Relaxed structures: Sc2ZnAl3

In Sc2ZnAl3, one Sc atom in 8 was replaced by Nb, Lu or Hf. All runs used one cell of 24 atoms, in which the atoms and the lattice relaxed.

Sc2ZnAl3 (R-3m), relaxed in BEEF-vdW (VASP):
{"group": "R-3m", "cell": {"a": 5.364, "c": 12.869}, "sites": [["Al", "9d", 0, 0.5, 0.5], ["Sc", "6c", 0, 0, 0.3756], ["Zn", "3a", 0, 0, 0]]}

Sc2ZnAl3 (R-3m), relaxed in HSE06 (our DFT code):
{"group": "R-3m", "cell": {"a": 5.362, "c": 12.861}, "sites": [["Al", "9d", 0, 0.5, 0.5], ["Sc", "6c", 0, 0, 0.3752], ["Zn", "3a", 0, 0, 0]]}

Nb substituting for Sc in Sc2ZnAl3 (R-3m), 1 in 8, relaxed in r2SCAN (our DFT code):
{"group": "R3m", "cell": {"a": 10.619, "c": 12.715}, "sites": [["Al", "9b", 0.0829, 0.1658, 0.1708], ["Al", "9b", 0.1674, 0.0837, 0.8341], ["Al", "18c", 0.087, 0.42, 0.1642], ["Nb", "3a", 0, 0, 0.3765], ["Sc", "3a", 0, 0, 0.6215], ["Sc", "9b", 0.0002, 0.5001, 0.3754], ["Sc", "9b", 0.1689, 0.3378, 0.9587], ["Zn", "3a", 0, 0, 0.0016], ["Zn", "9b", 0.0003, 0.5001, 0.9995]]}

Nb substituting for Sc in Sc2ZnAl3 (R-3m), 1 in 8, relaxed in PBEsol (our DFT code):
{"group": "R3m", "cell": {"a": 10.574, "c": 12.639}, "sites": [["Al", "9b", 0.0829, 0.1658, 0.1708], ["Al", "9b", 0.1674, 0.0837, 0.8341], ["Al", "18c", 0.0869, 0.42, 0.1642], ["Nb", "3a", 0, 0, 0.3765], ["Sc", "3a", 0, 0, 0.6217], ["Sc", "9b", 0.0002, 0.5001, 0.3754], ["Sc", "9b", 0.1688, 0.3376, 0.9586], ["Zn", "3a", 0, 0, 0.0017], ["Zn", "9b", 0.0002, 0.5001, 0.9994]]}

Nb substituting for Sc in Sc2ZnAl3 (R-3m), 1 in 8, relaxed in BEEF-vdW (VASP):
{"group": "R3m", "cell": {"a": 10.662, "c": 12.792}, "sites": [["Al", "9b", 0.0829, 0.1659, 0.1708], ["Al", "9b", 0.1674, 0.0837, 0.8343], ["Al", "18c", 0.0869, 0.4199, 0.1641], ["Nb", "3a", 0, 0, 0.3765], ["Sc", "3a", 0, 0, 0.6214], ["Sc", "9b", 0.0002, 0.5001, 0.3757], ["Sc", "9b", 0.1689, 0.3378, 0.9584], ["Zn", "3a", 0, 0, 0.0019], ["Zn", "9b", 0.167, 0.3339, 0.3327]]}

Nb substituting for Sc in Sc2ZnAl3 (R-3m), 1 in 8, relaxed in HSE06 (our DFT code):
{"group": "R3m", "cell": {"a": 10.65, "c": 12.773}, "sites": [["Al", "9b", 0.0828, 0.1655, 0.1711], ["Al", "9b", 0.1675, 0.0837, 0.8342], ["Al", "18c", 0.0874, 0.4205, 0.164], ["Nb", "3a", 0, 0, 0.3764], ["Sc", "3a", 0, 0, 0.6205], ["Sc", "9b", 0.0003, 0.5001, 0.3753], ["Sc", "9b", 0.1695, 0.3389, 0.9589], ["Zn", "3a", 0, 0, 0.0015], ["Zn", "9b", 0.0008, 0.5004, 0.9995]]}

Lu substituting for Sc in Sc2ZnAl3 (R-3m), 1 in 8, relaxed in r2SCAN (our DFT code):
{"group": "R3m", "cell": {"a": 10.713, "c": 12.833}, "sites": [["Al", "9b", 0.0834, 0.1669, 0.1656], ["Al", "9b", 0.1665, 0.0832, 0.8333], ["Al", "18c", 0.0001, 0.2511, 0.5005], ["Lu", "3a", 0, 0, 0.3756], ["Sc", "3a", 0, 0, 0.6259], ["Sc", "9b", 0.0001, 0.5001, 0.3754], ["Sc", "9b", 0.0017, 0.5009, 0.6242], ["Zn", "3a", 0, 0, 0.9996], ["Zn", "9b", 0.167, 0.3341, 0.3334]]}

Lu substituting for Sc in Sc2ZnAl3 (R-3m), 1 in 8, relaxed in PBEsol (our DFT code):
{"group": "R3m", "cell": {"a": 10.667, "c": 12.754}, "sites": [["Al", "9b", 0.0834, 0.1669, 0.1655], ["Al", "9b", 0.1665, 0.0832, 0.8333], ["Al", "18c", 0.0001, 0.2511, 0.5006], ["Lu", "3a", 0, 0, 0.3756], ["Sc", "3a", 0, 0, 0.6259], ["Sc", "9b", 0.0001, 0.5, 0.3754], ["Sc", "9b", 0.0017, 0.5008, 0.6242], ["Zn", "3a", 0, 0, 0.9995], ["Zn", "9b", 0.167, 0.334, 0.3335]]}

Lu substituting for Sc in Sc2ZnAl3 (R-3m), 1 in 8, relaxed in BEEF-vdW (VASP):
{"group": "R3m", "cell": {"a": 10.759, "c": 12.916}, "sites": [["Al", "9b", 0.0835, 0.167, 0.1653], ["Al", "9b", 0.1664, 0.0832, 0.8334], ["Al", "18c", 0.0002, 0.2514, 0.5006], ["Lu", "3a", 0, 0, 0.3757], ["Sc", "3a", 0, 0, 0.6259], ["Sc", "9b", 0.0001, 0.5, 0.3757], ["Sc", "9b", 0.002, 0.501, 0.6239], ["Zn", "3a", 0, 0, 0.9995], ["Zn", "9b", 0.1675, 0.3349, 0.3335]]}

Lu substituting for Sc in Sc2ZnAl3 (R-3m), 1 in 8, relaxed in HSE06 (our DFT code):
{"group": "R3m", "cell": {"a": 10.758, "c": 12.91}, "sites": [["Al", "9b", 0.0835, 0.167, 0.1653], ["Al", "9b", 0.1664, 0.0832, 0.8332], ["Al", "18c", 0.0002, 0.2515, 0.5006], ["Lu", "3a", 0, 0, 0.3755], ["Sc", "3a", 0, 0, 0.6265], ["Sc", "9b", 0.0001, 0.5001, 0.3752], ["Sc", "9b", 0.0023, 0.5011, 0.6243], ["Zn", "3a", 0, 0, 0.9995], ["Zn", "9b", 0.1673, 0.3346, 0.3334]]}

Hf substituting for Sc in Sc2ZnAl3 (R-3m), 1 in 8, relaxed in r2SCAN (our DFT code):
{"group": "R3m", "cell": {"a": 10.659, "c": 12.771}, "sites": [["Al", "9b", 0.0831, 0.1662, 0.1688], ["Al", "9b", 0.1671, 0.0835, 0.8339], ["Al", "18c", 0.0855, 0.4186, 0.1653], ["Hf", "3a", 0, 0, 0.3756], ["Sc", "3a", 0, 0, 0.6245], ["Sc", "9b", 0.0002, 0.5001, 0.3753], ["Sc", "9b", 0.1671, 0.3341, 0.958], ["Zn", "3a", 0, 0, 0.0009], ["Zn", "9b", 0.0006, 0.5003, 0.9997]]}

Hf substituting for Sc in Sc2ZnAl3 (R-3m), 1 in 8, relaxed in PBEsol (our DFT code):
{"group": "R3m", "cell": {"a": 10.615, "c": 12.695}, "sites": [["Al", "9b", 0.0831, 0.1663, 0.1687], ["Al", "9b", 0.1671, 0.0835, 0.8338], ["Al", "18c", 0.0853, 0.4184, 0.1654], ["Hf", "3a", 0, 0, 0.3757], ["Sc", "3a", 0, 0, 0.6245], ["Sc", "9b", 0.0002, 0.5001, 0.3753], ["Sc", "9b", 0.1671, 0.3342, 0.958], ["Zn", "3a", 0, 0, 0.0009], ["Zn", "9b", 0.0006, 0.5003, 0.9997]]}

Hf substituting for Sc in Sc2ZnAl3 (R-3m), 1 in 8, relaxed in BEEF-vdW (VASP):
{"group": "R3m", "cell": {"a": 10.702, "c": 12.849}, "sites": [["Al", "9b", 0.0832, 0.1663, 0.1688], ["Al", "9b", 0.1671, 0.0835, 0.8339], ["Al", "18c", 0.0853, 0.4184, 0.1653], ["Hf", "3a", 0, 0, 0.3758], ["Sc", "3a", 0, 0, 0.6244], ["Sc", "9b", 0.0002, 0.5001, 0.3756], ["Sc", "9b", 0.1671, 0.3343, 0.9578], ["Zn", "3a", 0, 0, 0.001], ["Zn", "9b", 0.0001, 0.5, 0.9996]]}

Hf substituting for Sc in Sc2ZnAl3 (R-3m), 1 in 8, relaxed in HSE06 (our DFT code):
{"group": "R3m", "cell": {"a": 10.696, "c": 12.841}, "sites": [["Al", "9b", 0.0831, 0.1662, 0.1688], ["Al", "9b", 0.1671, 0.0836, 0.8341], ["Al", "18c", 0.0856, 0.4187, 0.1652], ["Hf", "3a", 0, 0, 0.3754], ["Sc", "3a", 0, 0, 0.6245], ["Sc", "9b", 0.0003, 0.5001, 0.3752], ["Sc", "9b", 0.1672, 0.3344, 0.9581], ["Zn", "3a", 0, 0, 0.0007], ["Zn", "9b", 0.0009, 0.5004, 0.9998]]}
